Relaxed point defects in Sc3Os2Si3 (Cmcm)

Each is one defect in a periodic cell, named by the atoms that it adds and removes. Nearby atoms may have rearranged, and its site needn't be the most stable one. Unless it was free, the lattice is the bulk crystal's, which may come from another functional.

One Sc vacancy (Os20Sc29Si30), relaxed in r2SCAN:
79
Lattice="0 -10.1737 0 -10.1747 5.0868 0 0 0 -13.0515" pbc="T T T"
Si 0 -9.067 -12.54
Si -6.126 -3.92 -12.527
Si -1.989 -3.935 -12.533
Si -8.185 1.152 -12.533
Si -4.048 1.166 -12.527
Os -2.007 -7.98 -11.96
Os -8.168 -2.893 -11.96
Os -4.061 -2.922 -11.973
Os 0 -2.819 -11.98
Os -6.114 2.165 -11.973
Sc -8.139 -5.854 -11.549
Sc -4.097 -5.863 -11.539
Sc -6.078 -0.776 -11.539
Sc -2.036 -0.767 -11.549
Sc 0 -8.65 -9.821
Si -6.125 -6.797 -9.786
Si -2.108 -6.849 -9.795
Sc -6.04 -3.623 -9.776
Sc -2.031 -3.612 -9.808
Si -8.067 -1.762 -9.795
Si -4.05 -1.711 -9.786
Si 0 -1.726 -9.786
Sc -8.144 1.475 -9.808
Sc -4.134 1.464 -9.776
Sc -8.147 -5.858 -8.035
Sc -4.071 -5.864 -8.037
Sc 0 -5.872 -8.031
Sc -6.104 -0.778 -8.037
Sc -2.027 -0.771 -8.035
Os -2.039 -8.002 -7.615
Os -8.136 -2.915 -7.615
Os -4.07 -2.923 -7.61
Os 0 -2.939 -7.624
Os -6.105 2.164 -7.61
Si 0 -9.05 -7.062
Si -2.037 -3.97 -7.051
Si -8.138 1.117 -7.051
Si -6.105 -3.966 -7.038
Si -4.07 1.121 -7.038
Si -6.11 -6.217 -6.008
Si -2.038 -6.219 -5.998
Si -8.136 -1.133 -5.998
Si -4.065 -1.13 -6.008
Si 0 -1.132 -6.02
Os -4.075 -7.259 -5.442
Os 0 -7.262 -5.45
Os -6.099 -2.172 -5.442
Os -2.03 -2.175 -5.448
Os -8.145 2.912 -5.448
Sc -8.141 -4.304 -5.021
Sc -4.064 -4.316 -5.018
Sc 0 -4.322 -5.019
Sc -6.11 0.771 -5.018
Sc -2.033 0.783 -5.021
Si 0 -8.439 -3.258
Sc -6.102 -6.575 -3.26
Si -6.107 -3.369 -3.261
Si -2.03 -3.374 -3.261
Sc -4.073 -1.488 -3.26
Sc 0 -1.498 -3.273
Si -8.144 1.713 -3.261
Si -4.068 1.718 -3.261
Sc -2.042 -6.569 -3.244
Sc -8.132 -1.482 -3.244
Sc -8.134 -4.332 -1.52
Sc -4.061 -4.299 -1.496
Sc 0 -4.319 -1.456
Sc -6.114 0.788 -1.496
Sc -2.041 0.755 -1.52
Os 0 -7.276 -1.059
Os -4.061 -7.231 -1.093
Os -6.114 -2.145 -1.093
Os -2.047 -2.14 -1.102
Os -8.127 2.947 -1.102
Si -6.098 -6.199 -0.512
Si -2.003 -6.188 -0.489
Si -8.172 -1.102 -0.489
Si -4.076 -1.112 -0.512
Si 0 -1.104 -0.545

One Os vacancy (Os19Sc30Si30), relaxed in r2SCAN:
79
Lattice="0 -10.1737 0 -10.1747 5.0868 0 0 0 -13.0515" pbc="T T T"
Si 0 -9.029 -12.538
Si -6.106 -3.963 -12.54
Si -2.034 -3.959 -12.529
Si -8.141 1.128 -12.529
Si -4.069 1.124 -12.54
Os -2.038 -8.003 -11.975
Os -8.136 -2.916 -11.975
Os -4.071 -2.924 -11.963
Os 0 -2.916 -11.968
Os -6.103 2.162 -11.963
Sc -8.136 -5.852 -11.547
Sc -4.069 -5.859 -11.546
Sc 0 -5.869 -11.548
Sc -6.106 -0.772 -11.546
Sc -2.039 -0.765 -11.547
Sc 0 -8.702 -9.772
Si -6.099 -6.797 -9.786
Si -2.035 -6.804 -9.795
Sc -6.099 -3.608 -9.796
Sc -2.034 -3.588 -9.792
Si -8.139 -1.718 -9.795
Si -4.075 -1.711 -9.786
Si 0 -1.698 -9.801
Sc -8.141 1.498 -9.792
Sc -4.076 1.479 -9.796
Sc -8.129 -5.875 -8.03
Sc -4.048 -5.865 -8.017
Sc 0 -5.892 -7.995
Sc -6.126 -0.778 -8.017
Sc -2.046 -0.788 -8.03
Os -2.046 -8.035 -7.637
Os -8.129 -2.948 -7.637
Os -4.073 -2.913 -7.603
Os 0 -2.828 -7.599
Os -6.102 2.174 -7.603
Si -2.012 -3.947 -7.053
Si -8.163 1.14 -7.053
Si 0 -8.88 -6.975
Si -6.089 -3.981 -7.037
Si -4.085 1.106 -7.037
Si -6.077 -6.232 -5.986
Si -1.938 -6.25 -6.023
Si -8.237 -1.163 -6.023
Si -4.098 -1.145 -5.986
Si 0 -1.067 -5.954
Os -3.998 -7.257 -5.449
Os -6.177 -2.17 -5.449
Os -2.039 -2.159 -5.433
Os -8.136 2.928 -5.433
Sc -8.165 -4.318 -5.017
Sc -4.056 -4.32 -5.026
Sc 0 -4.281 -5.022
Sc -6.119 0.766 -5.026
Sc -2.01 0.769 -5.017
Sc -6.092 -6.58 -3.258
Si -6.086 -3.412 -3.273
Si -2.031 -3.373 -3.26
Sc -4.083 -1.493 -3.258
Si -8.143 1.714 -3.26
Si -4.088 1.675 -3.273
Si 0 -8.54 -3.205
Sc -2.112 -6.579 -3.224
Sc -8.063 -1.492 -3.224
Sc 0 -1.479 -3.241
Sc -8.138 -4.328 -1.511
Sc -4.07 -4.313 -1.502
Sc 0 -4.332 -1.514
Sc -6.104 0.774 -1.502
Sc -2.037 0.759 -1.511
Os -4.062 -7.253 -1.096
Os 0 -7.219 -1.091
Os -6.113 -2.166 -1.096
Os -2.036 -2.17 -1.082
Os -8.139 2.917 -1.082
Si -6.103 -6.22 -0.515
Si -2.036 -6.202 -0.504
Si -8.139 -1.115 -0.504
Si -4.072 -1.134 -0.515
Si 0 -1.121 -0.516

One Si vacancy (Os20Sc30Si29), relaxed in r2SCAN:
79
Lattice="0 -10.1737 0 -10.1747 5.0868 0 0 0 -13.0515" pbc="T T T"
Si -2.029 -3.965 -12.529
Si -6.177 -3.923 -12.508
Si -8.146 1.122 -12.529
Si -3.998 1.164 -12.508
Os -4.091 -2.927 -11.978
Os 0 -2.873 -11.969
Os -6.084 2.16 -11.978
Os -1.884 -8.053 -11.947
Os -8.291 -2.966 -11.947
Sc -4.017 -5.916 -11.554
Sc -6.158 -0.83 -11.554
Sc 0 -5.85 -11.517
Sc -8.145 -5.85 -11.549
Sc -2.03 -0.763 -11.549
Sc 0 -8.729 -9.884
Si -6.107 -6.819 -9.798
Si -2.021 -6.814 -9.771
Sc -6.115 -3.611 -9.788
Sc -2.036 -3.612 -9.787
Si -8.154 -1.727 -9.771
Si -4.068 -1.732 -9.798
Si 0 -1.725 -9.784
Sc -8.139 1.475 -9.787
Sc -4.06 1.476 -9.788
Sc -8.134 -5.86 -8.042
Sc -4.077 -5.873 -8.035
Sc 0 -5.875 -8.013
Sc -6.098 -0.786 -8.035
Sc -2.041 -0.773 -8.042
Os -2.043 -8.007 -7.603
Os -8.132 -2.92 -7.603
Os -4.068 -2.927 -7.614
Os 0 -2.928 -7.61
Os -6.107 2.16 -7.614
Si 0 -9.04 -7.075
Si -6.102 -3.969 -7.044
Si -2.035 -3.97 -7.043
Si -8.14 1.117 -7.043
Si -4.073 1.118 -7.044
Si -6.108 -6.223 -6.005
Si -2.038 -6.222 -6
Si -8.136 -1.135 -6
Si -4.066 -1.136 -6.005
Si 0 -1.124 -6.02
Os -4.072 -7.263 -5.439
Os 0 -7.259 -5.439
Os -6.103 -2.176 -5.439
Os -2.029 -2.176 -5.444
Os -8.146 2.911 -5.444
Sc -8.142 -4.318 -5.029
Sc -4.075 -4.317 -5.015
Sc 0 -4.321 -5.019
Sc -6.1 0.769 -5.015
Sc -2.032 0.769 -5.029
Si 0 -8.472 -3.268
Sc -6.092 -6.573 -3.253
Sc -2.022 -6.576 -3.256
Si -6.112 -3.383 -3.261
Si -2.031 -3.372 -3.26
Sc -8.152 -1.49 -3.256
Sc -4.083 -1.487 -3.253
Sc 0 -1.48 -3.275
Si -8.144 1.715 -3.26
Si -4.062 1.704 -3.261
Sc 0 -4.35 -1.502
Sc -8.166 -4.293 -1.484
Sc -4.071 -4.32 -1.493
Sc -6.104 0.767 -1.493
Sc -2.008 0.794 -1.484
Os 0 -7.349 -1.057
Os -4.066 -7.241 -1.089
Os -6.108 -2.155 -1.089
Os -2.038 -2.183 -1.085
Os -8.137 2.903 -1.085
Si 0 -1.128 -0.56
Si -2.005 -6.254 -0.513
Si -6.11 -6.202 -0.51
Si -8.17 -1.167 -0.513
Si -4.064 -1.115 -0.51
